Relaxed structures: P-3m1 HfSe2(0001) on P-3m1 La2O3(0001)

7 cells of HfSe2(0001) on 7 of La2O3(0001), with [5-1-40] along [5-4-10]; the film is strained by +4.5% and +4.5% in the plane and −3.1% along its normal. The learned potential PET-MAD placed the film on the substrate, for up to three pairs of terminations. DFT then relaxed up to 6 Å on each side of the interface, with the rest of the substrate held and the rest of the film rigid, and the same atoms of each slab alone.

The interface (28 Hf, 42 La, 63 O and 56 Se atoms), relaxed in r2SCAN+rVV10:
189
Lattice="-1.9621 10.1951 0 -7.8482 -6.7967 0 0 0 53.76" pbc="T T F"
O -7.849 -4.535 6.741
O -5.888 -1.136 6.741
O -1.963 -1.136 6.741
O -7.849 2.262 6.741
O -3.925 2.262 6.741
O -5.887 5.66 6.741
O -1.963 5.66 6.741
La -7.851 -2.271 7.369
La -3.927 -2.271 7.369
La -5.889 1.127 7.369
La -1.965 1.127 7.369
La -7.851 4.525 7.369
La -3.927 4.525 7.369
La -1.965 7.924 7.369
O -7.846 -6.79 8.904
O -5.883 -3.392 8.904
O -7.846 0.007 8.904
O -3.921 0.007 8.904
O -5.883 3.405 8.904
O -1.959 3.405 8.904
O -3.921 6.803 8.904
La -7.851 -4.533 10.398
La -5.889 -1.135 10.398
La -1.965 -1.135 10.398
La -7.851 2.263 10.398
La -3.927 2.263 10.398
La -5.889 5.662 10.398
La -1.965 5.662 10.398
O -7.846 -2.265 11.071
O -3.922 -2.265 11.071
O -5.884 1.134 11.071
O -1.96 1.134 11.071
O -7.846 4.532 11.071
O -3.922 4.532 11.071
O -1.96 7.93 11.071
O -7.848 -4.531 12.837
O -5.886 -1.133 12.837
O -1.962 -1.133 12.837
O -7.848 2.266 12.837
O -3.924 2.266 12.837
O -5.886 5.664 12.837
O -1.962 5.664 12.837
La -7.848 -2.266 13.495
La -3.924 -2.266 13.495
La -5.886 1.133 13.495
La -1.962 1.133 13.495
La -7.848 4.531 13.495
La -3.924 4.531 13.495
La -1.962 7.929 13.495
O -5.886 -3.398 14.986
O -7.848 0 14.986
O -3.924 0 14.986
O 0 0 14.986
O -5.886 3.398 14.986
O -1.962 3.398 14.986
O -3.924 6.797 14.986
La -7.848 -4.531 16.477
La -5.886 -1.133 16.477
La -1.962 -1.133 16.477
La -7.848 2.266 16.477
La -3.924 2.266 16.477
La -5.886 5.664 16.477
La -1.962 5.664 16.477
O -7.848 -2.266 17.135
O -3.924 -2.266 17.135
O -5.886 1.133 17.135
O -1.962 1.133 17.135
O -7.848 4.531 17.135
O -3.924 4.531 17.135
O -1.962 7.929 17.135
O -7.844 -4.532 18.928
O -5.886 -1.126 18.91
O -1.969 -1.136 18.91
O -7.849 2.271 18.925
O -3.918 2.26 18.909
O -5.889 5.66 18.925
O -1.961 5.664 18.908
La -7.845 -2.256 19.573
La -3.931 -2.264 19.575
La -5.88 1.137 19.574
La -1.962 1.126 19.575
La -7.848 4.531 19.583
La -3.918 4.524 19.572
La -1.969 7.928 19.573
O -5.882 -3.361 21.039
O -0.038 -0.02 21.04
O -5.847 3.375 21.042
O -7.868 0.013 21.055
O -3.926 -0.002 21.058
O -1.95 3.417 21.055
O -3.92 6.773 21.057
La -7.863 -4.511 22.521
La -7.858 2.236 22.53
La -5.86 5.668 22.528
La -5.871 -1.143 22.564
La -1.956 -1.116 22.563
La -3.943 2.266 22.567
La -1.965 5.663 22.562
O -7.85 4.527 23.034
O -7.835 -2.254 23.145
O -3.897 -2.28 23.145
O -1.962 1.166 23.14
O -5.909 1.118 23.152
O -3.921 4.52 23.16
O -1.98 7.931 23.153
Se -5.297 -1.672 26.043
Se -1.646 -0.227 26.045
Se -8.359 0.758 26.042
Se -4.725 2.21 26.041
Se -1.087 3.65 26.045
Se -4.18 6.099 26.04
Se -7.813 4.637 26.079
Hf -8.092 -5.233 27.545
Hf -4.449 -3.784 27.542
Hf -7.533 -1.342 27.523
Hf -3.89 0.104 27.527
Hf -6.975 2.532 27.543
Hf -3.32 3.984 27.519
Hf -2.777 7.869 27.52
Se -6.698 -3.441 29.013
Se -3.055 -1.996 29.013
Se -6.125 0.431 29.016
Se -2.492 1.878 29.014
Se -9.223 2.844 29.012
Se -5.556 4.31 29.011
Se -1.929 5.77 28.999
Se -5.293 -1.676 32.087
Se -1.649 -0.219 32.087
Se -8.376 0.752 32.087
Se -4.732 2.208 32.087
Se -1.089 3.665 32.087
Se -7.816 4.636 32.087
Se -4.172 6.092 32.087
Hf -8.094 -5.233 33.562
Hf -4.45 -3.777 33.562
Hf -7.533 -1.35 33.562
Hf -3.889 0.107 33.562
Hf -6.973 2.534 33.562
Hf -3.329 3.991 33.562
Hf -2.768 7.875 33.562
Se -6.693 -3.454 35.036
Se -3.049 -1.997 35.036
Se -6.133 0.43 35.036
Se -2.489 1.887 35.036
Se -9.216 2.858 35.036
Se -5.572 4.314 35.036
Se -1.928 5.771 35.036
Se -5.293 -1.676 38.085
Se -1.649 -0.219 38.085
Se -8.376 0.752 38.085
Se -4.732 2.208 38.085
Se -1.089 3.665 38.085
Se -7.816 4.636 38.085
Se -4.172 6.092 38.085
Hf -8.094 -5.233 39.56
Hf -4.45 -3.777 39.56
Hf -7.533 -1.35 39.56
Hf -3.889 0.107 39.56
Hf -6.973 2.534 39.56
Hf -3.329 3.991 39.56
Hf -2.768 7.875 39.56
Se -6.693 -3.454 41.034
Se -3.049 -1.997 41.034
Se -6.133 0.43 41.034
Se -2.489 1.887 41.034
Se -9.216 2.858 41.034
Se -5.572 4.314 41.034
Se -1.928 5.771 41.034
Se -5.297 -1.677 44.131
Se -1.654 -0.22 44.131
Se -8.381 0.75 44.131
Se -4.737 2.207 44.131
Se -1.093 3.663 44.131
Se -7.82 4.634 44.131
Se -4.176 6.091 44.131
Hf -8.099 -5.242 45.604
Hf -4.456 -3.786 45.604
Hf -7.539 -1.359 45.604
Hf -3.895 0.098 45.604
Hf -6.978 2.525 45.604
Hf -3.335 3.982 45.604
Hf -2.774 7.866 45.604
Se -6.695 -3.456 47.075
Se -3.051 -2 47.075
Se -6.134 0.428 47.075
Se -2.49 1.884 47.075
Se -9.217 2.855 47.075
Se -5.573 4.312 47.075
Se -1.93 5.768 47.075

The strained slab of P-3m1 HfSe2(0001) alone (28 Hf and 56 Se atoms), relaxed in r2SCAN+rVV10:
84
Lattice="-1.9621 10.1951 0 -7.8482 -6.7967 0 0 0 34.56" pbc="T T F"
Se -5.276 -1.647 6.745
Se -1.633 -0.19 6.746
Se -8.36 0.781 6.746
Se -4.716 2.238 6.747
Se -1.072 3.694 6.746
Se -7.799 4.665 6.746
Se -4.154 6.121 6.746
Hf -8.08 -5.207 8.228
Hf -4.436 -3.751 8.227
Hf -7.519 -1.323 8.228
Hf -3.876 0.133 8.228
Hf -6.959 2.561 8.228
Hf -3.315 4.017 8.229
Hf -2.754 7.901 8.229
Se -6.678 -3.426 9.709
Se -3.035 -1.97 9.71
Se -6.119 0.458 9.71
Se -2.475 1.914 9.71
Se -9.201 2.885 9.711
Se -5.557 4.342 9.71
Se -1.913 5.798 9.71
Se -5.279 -1.659 12.805
Se -1.635 -0.202 12.805
Se -8.362 0.769 12.805
Se -4.719 2.225 12.805
Se -1.075 3.682 12.805
Se -7.802 4.653 12.805
Se -4.158 6.109 12.805
Hf -8.08 -5.216 14.28
Hf -4.436 -3.76 14.28
Hf -7.519 -1.333 14.28
Hf -3.875 0.124 14.28
Hf -6.959 2.551 14.28
Hf -3.315 4.008 14.28
Hf -2.754 7.892 14.28
Se -6.679 -3.437 15.754
Se -3.035 -1.98 15.754
Se -6.119 0.447 15.754
Se -2.475 1.904 15.754
Se -9.202 2.875 15.754
Se -5.558 4.331 15.754
Se -1.914 5.788 15.754
Se -5.279 -1.659 18.803
Se -1.635 -0.202 18.803
Se -8.362 0.769 18.803
Se -4.719 2.225 18.803
Se -1.075 3.682 18.803
Se -7.802 4.653 18.803
Se -4.158 6.109 18.803
Hf -8.08 -5.216 20.278
Hf -4.436 -3.76 20.278
Hf -7.519 -1.333 20.278
Hf -3.875 0.124 20.278
Hf -6.959 2.551 20.278
Hf -3.315 4.008 20.278
Hf -2.754 7.892 20.278
Se -6.679 -3.437 21.752
Se -3.035 -1.98 21.752
Se -6.119 0.447 21.752
Se -2.475 1.904 21.752
Se -9.202 2.875 21.752
Se -5.558 4.331 21.752
Se -1.914 5.788 21.752
Se -5.284 -1.66 24.849
Se -1.64 -0.203 24.849
Se -8.367 0.768 24.849
Se -4.723 2.224 24.849
Se -1.079 3.681 24.849
Se -7.806 4.652 24.849
Se -4.162 6.108 24.849
Hf -8.086 -5.225 26.322
Hf -4.442 -3.769 26.322
Hf -7.525 -1.341 26.322
Hf -3.881 0.115 26.322
Hf -6.964 2.542 26.322
Hf -3.321 3.999 26.322
Hf -2.76 7.883 26.322
Se -6.681 -3.439 27.793
Se -3.037 -1.982 27.793
Se -6.12 0.445 27.793
Se -2.476 1.902 27.793
Se -9.203 2.872 27.793
Se -5.559 4.329 27.793
Se -1.916 5.785 27.793
